Relaxed structures: Fm-3m Pt(100) on Cmcm NaAlF4(010)

12 cells of Pt(100) on 5 of NaAlF4(010), with [02-1] along [201]; the film is strained by +2.5% and −1.2% in the plane and −0.9% along its normal. The learned potential PET-MAD placed the film on the substrate, for up to three pairs of terminations. DFT then relaxed up to 6 Å on each side of the interface, with the rest of the substrate held and the rest of the film rigid, and the same atoms of each slab alone.

The interface (Al30F120Na30Pt72), relaxed in r2SCAN+rVV10:
252
Lattice="-7.2127 5.2148 0 -3.6063 -10.4296 0 0 0 46.08" pbc="T T F"
F -3.608 -10.393 6.887
F -3.607 -7.847 6.897
Na -9.018 -6.513 6.879
Na -5.412 -6.513 6.879
F -7.214 -5.179 6.887
F -3.608 -5.179 6.887
F -7.214 -2.632 6.897
F -3.607 -2.632 6.897
Na -9.018 -1.298 6.879
Na -5.412 -1.298 6.879
Na -1.806 -1.298 6.879
F -7.214 0.036 6.887
F -3.608 0.036 6.887
F -7.213 2.583 6.897
F -3.607 2.583 6.897
Al -3.607 -9.125 8.102
Al -7.213 -3.911 8.102
Al -3.607 -3.911 8.102
Al -7.213 1.304 8.102
Al -3.607 1.304 8.102
F -9.017 -3.913 8.197
F -5.41 -3.913 8.197
F -1.804 -3.913 8.197
F -5.41 1.302 8.197
F -1.804 1.302 8.197
F -3.609 -7.828 9.409
F -7.213 -5.219 9.4
F -3.607 -5.219 9.4
F -7.215 -2.613 9.409
F -3.609 -2.613 9.409
F -7.213 -0.004 9.4
F -3.607 -0.004 9.4
F -7.215 2.602 9.409
F -3.609 2.602 9.409
F -7.213 5.211 9.4
F -5.409 -6.518 10.611
F -9.016 -1.303 10.611
F -5.409 -1.303 10.611
F -1.803 -1.303 10.611
F -5.409 3.912 10.611
Al -7.212 -6.519 10.676
Al -3.606 -6.519 10.676
Al -7.212 -1.304 10.676
Al -3.606 -1.304 10.676
Al -7.212 3.911 10.676
F -7.213 -7.764 11.939
F -3.606 -7.764 11.939
F -7.213 -5.274 11.939
F -3.606 -5.274 11.939
F -7.213 -2.549 11.939
F -3.606 -2.549 11.939
F -7.213 -0.059 11.939
F -3.606 -0.059 11.939
F -7.213 2.666 11.939
F -7.213 5.156 11.939
Na -9.016 -3.911 12.292
Na -5.41 -3.911 12.292
Na -1.803 -3.911 12.292
Na -5.41 1.304 12.292
Na -1.803 1.304 12.292
Na -7.213 -6.518 13.907
Na -3.606 -6.518 13.907
Na -7.213 -1.304 13.907
Na -3.606 -1.304 13.907
Na -7.213 3.911 13.907
F -5.41 -7.881 14.26
F -9.016 -5.156 14.26
F -5.41 -5.156 14.26
F -1.803 -5.156 14.26
F -9.016 -2.666 14.26
F -5.41 -2.666 14.26
F -1.803 -2.666 14.26
F -5.41 0.059 14.26
F -1.803 0.059 14.26
F -5.41 2.549 14.26
Al -9.016 -3.911 15.524
Al -5.41 -3.911 15.524
Al -1.803 -3.911 15.524
Al -5.41 1.304 15.524
Al -1.803 1.304 15.524
F -3.606 -9.126 15.588
F -7.213 -3.911 15.588
F -3.606 -3.911 15.588
F -7.213 1.304 15.588
F -3.606 1.304 15.588
F -5.41 -7.822 16.791
F -9.016 -5.215 16.791
F -5.41 -5.215 16.791
F -1.803 -5.215 16.791
F -9.016 -2.607 16.791
F -5.41 -2.607 16.791
F -1.803 -2.607 16.791
F -5.41 0 16.791
F -1.803 0 16.791
F -5.41 2.607 16.791
F -7.213 -6.518 17.994
F -3.606 -6.518 17.994
F -7.213 -1.304 17.994
F -3.606 -1.304 17.994
F -7.213 3.911 17.994
Al -5.41 -6.518 18.057
Al -9.016 -1.304 18.057
Al -5.41 -1.304 18.057
Al -1.803 -1.304 18.057
Al -5.409 3.911 18.057
F -5.41 -7.764 19.321
F -9.016 -5.273 19.321
F -5.41 -5.273 19.321
F -9.016 -2.549 19.321
F -5.41 -2.549 19.321
F -1.803 -2.549 19.321
F -9.016 -0.059 19.321
F -5.41 -0.059 19.321
F -1.803 -0.059 19.321
F -5.41 2.666 19.321
Na -3.606 -9.126 19.675
Na -7.213 -3.911 19.675
Na -3.606 -3.911 19.675
Na -7.213 1.304 19.675
Na -3.606 1.304 19.675
Na -5.41 -6.518 21.29
Na -9.016 -1.304 21.29
Na -5.41 -1.304 21.29
Na -1.803 -1.304 21.29
Na -5.409 3.911 21.29
F -3.606 -10.371 21.643
F -3.606 -7.881 21.643
F -7.213 -5.156 21.643
F -3.606 -5.156 21.643
F -7.213 -2.666 21.643
F -3.606 -2.666 21.643
F -7.213 0.059 21.643
F -3.606 0.059 21.643
F -7.213 2.549 21.643
F -3.606 2.549 21.643
Al -3.598 -9.124 22.905
F -9.013 -3.927 22.93
Al -7.218 -3.911 22.903
Al -3.605 -3.911 22.908
Al -7.209 1.304 22.903
F -5.414 1.329 22.938
Al -3.614 1.301 22.906
F -5.415 -3.885 22.992
F -1.797 -3.942 22.98
F -1.802 1.299 23.017
F -3.536 -7.804 24.159
F -10.76 -5.193 24.199
F -7.234 -5.233 24.165
F -3.635 -5.203 24.188
F -7.283 -2.61 24.184
F -3.56 -2.613 24.179
F -7.149 -0.004 24.179
F -3.682 -0.018 24.157
F -7.214 2.623 24.168
F -3.648 2.581 24.204
F -5.409 -6.588 25.322
F -1.805 -1.199 25.332
F -5.404 -1.444 25.401
F -9.021 -1.179 25.419
Al -7.198 -6.519 25.477
Al -3.615 -6.518 25.47
Al -7.21 -1.304 25.478
Al -3.6 -1.304 25.467
Al -7.227 3.913 25.477
F -5.409 3.892 25.452
F -7.187 -7.754 26.732
F -3.586 -7.806 26.654
F -3.702 -5.263 26.709
F -7.146 -5.225 26.656
Na -9.009 -3.962 26.66
F -7.283 -2.564 26.692
F -3.502 -2.564 26.694
F -7.131 -0.036 26.684
F -3.657 -0.017 26.653
Na -1.807 1.286 26.72
Na -5.419 1.383 26.689
F -7.295 2.623 26.662
F -7.212 5.153 26.723
Na -1.806 -4.032 26.776
Na -5.4 -3.795 26.757
Pt -4.821 -7.913 29.608
Pt -7.536 -7.037 29.557
Pt -3.937 -5.297 29.551
Pt -6.641 -4.413 29.598
Pt -9.332 -3.552 29.645
Pt -3.017 -2.679 29.567
Pt -5.729 -1.813 29.601
Pt -8.441 -0.954 29.593
Pt -2.134 -0.07 29.614
Pt -4.838 0.784 29.633
Pt -7.529 1.652 29.595
Pt -6.63 4.274 29.568
Pt -3.927 -9.648 31.504
Pt -3.035 -7.014 31.501
Pt -5.732 -6.16 31.483
Pt -8.428 -5.311 31.494
Pt -2.135 -4.419 31.481
Pt -4.821 -3.565 31.482
Pt -7.527 -2.686 31.507
Pt -1.221 -1.823 31.489
Pt -3.925 -0.961 31.505
Pt -6.644 -0.076 31.504
Pt -3.031 1.671 31.499
Pt -5.736 2.541 31.491
Pt -4.826 -7.899 33.42
Pt -7.531 -7.032 33.424
Pt -3.933 -5.289 33.423
Pt -6.632 -4.427 33.421
Pt -9.336 -3.558 33.417
Pt -3.024 -2.692 33.421
Pt -5.729 -1.82 33.42
Pt -8.441 -0.944 33.42
Pt -2.13 -0.08 33.42
Pt -4.833 0.794 33.418
Pt -7.537 1.661 33.422
Pt -6.636 4.264 33.423
Pt -3.929 -9.639 35.352
Pt -3.027 -7.032 35.352
Pt -5.732 -6.163 35.352
Pt -8.437 -5.294 35.352
Pt -2.126 -4.425 35.352
Pt -4.83 -3.556 35.352
Pt -7.535 -2.686 35.352
Pt -1.224 -1.817 35.352
Pt -3.929 -0.948 35.352
Pt -6.633 -0.079 35.352
Pt -3.027 1.659 35.352
Pt -5.732 2.528 35.352
Pt -4.83 -7.901 37.293
Pt -7.535 -7.032 37.293
Pt -3.929 -5.294 37.293
Pt -6.633 -4.425 37.293
Pt -9.338 -3.556 37.293
Pt -3.027 -2.687 37.293
Pt -5.732 -1.817 37.293
Pt -8.437 -0.948 37.293
Pt -2.125 -0.079 37.293
Pt -4.83 0.79 37.293
Pt -7.535 1.659 37.293
Pt -6.633 4.266 37.293
Pt -3.928 -9.639 39.188
Pt -3.027 -7.031 39.188
Pt -5.732 -6.162 39.188
Pt -8.436 -5.293 39.188
Pt -2.125 -4.424 39.188
Pt -4.83 -3.555 39.188
Pt -7.535 -2.685 39.188
Pt -1.224 -1.816 39.188
Pt -3.928 -0.947 39.188
Pt -6.633 -0.078 39.188
Pt -3.027 1.66 39.188
Pt -5.732 2.529 39.188

The strained slab of Fm-3m Pt(100) alone (Pt72), relaxed in r2SCAN+rVV10:
72
Lattice="-7.2127 5.2148 0 -3.6063 -10.4296 0 0 0 23.04" pbc="T T F"
Pt -4.831 -7.903 6.731
Pt -7.536 -7.034 6.731
Pt -3.93 -5.295 6.731
Pt -6.634 -4.426 6.731
Pt -9.339 -3.557 6.731
Pt -3.028 -2.688 6.731
Pt -5.733 -1.819 6.731
Pt -8.437 -0.95 6.731
Pt -2.126 -0.08 6.731
Pt -4.831 0.789 6.731
Pt -7.536 1.658 6.731
Pt -6.634 4.265 6.731
Pt -3.93 -9.641 8.628
Pt -3.028 -7.034 8.628
Pt -5.733 -6.165 8.628
Pt -8.438 -5.296 8.628
Pt -2.127 -4.426 8.628
Pt -4.831 -3.557 8.628
Pt -7.536 -2.688 8.628
Pt -1.225 -1.819 8.628
Pt -3.93 -0.95 8.628
Pt -6.635 -0.081 8.628
Pt -3.028 1.657 8.628
Pt -5.733 2.527 8.628
Pt -4.832 -7.903 10.555
Pt -7.537 -7.034 10.555
Pt -3.93 -5.296 10.555
Pt -6.635 -4.427 10.555
Pt -9.34 -3.558 10.555
Pt -3.029 -2.689 10.555
Pt -5.734 -1.819 10.555
Pt -8.438 -0.95 10.555
Pt -2.127 -0.081 10.555
Pt -4.832 0.788 10.555
Pt -7.537 1.657 10.555
Pt -6.635 4.264 10.555
Pt -3.93 -9.642 12.49
Pt -3.029 -7.034 12.49
Pt -5.734 -6.165 12.49
Pt -8.438 -5.296 12.49
Pt -2.127 -4.427 12.49
Pt -4.832 -3.558 12.49
Pt -7.537 -2.689 12.49
Pt -1.226 -1.82 12.49
Pt -3.93 -0.951 12.49
Pt -6.635 -0.081 12.49
Pt -3.029 1.657 12.49
Pt -5.734 2.526 12.49
Pt -4.832 -7.904 14.431
Pt -7.537 -7.035 14.431
Pt -3.93 -5.296 14.431
Pt -6.635 -4.427 14.431
Pt -9.34 -3.558 14.431
Pt -3.029 -2.689 14.431
Pt -5.733 -1.82 14.431
Pt -8.438 -0.951 14.431
Pt -2.127 -0.082 14.431
Pt -4.832 0.787 14.431
Pt -7.537 1.657 14.431
Pt -6.635 4.264 14.431
Pt -3.93 -9.641 16.325
Pt -3.028 -7.033 16.325
Pt -5.733 -6.164 16.325
Pt -8.438 -5.295 16.325
Pt -2.127 -4.426 16.325
Pt -4.832 -3.557 16.325
Pt -7.536 -2.688 16.325
Pt -1.225 -1.819 16.325
Pt -3.93 -0.95 16.325
Pt -6.635 -0.08 16.325
Pt -3.028 1.658 16.325
Pt -5.733 2.527 16.325
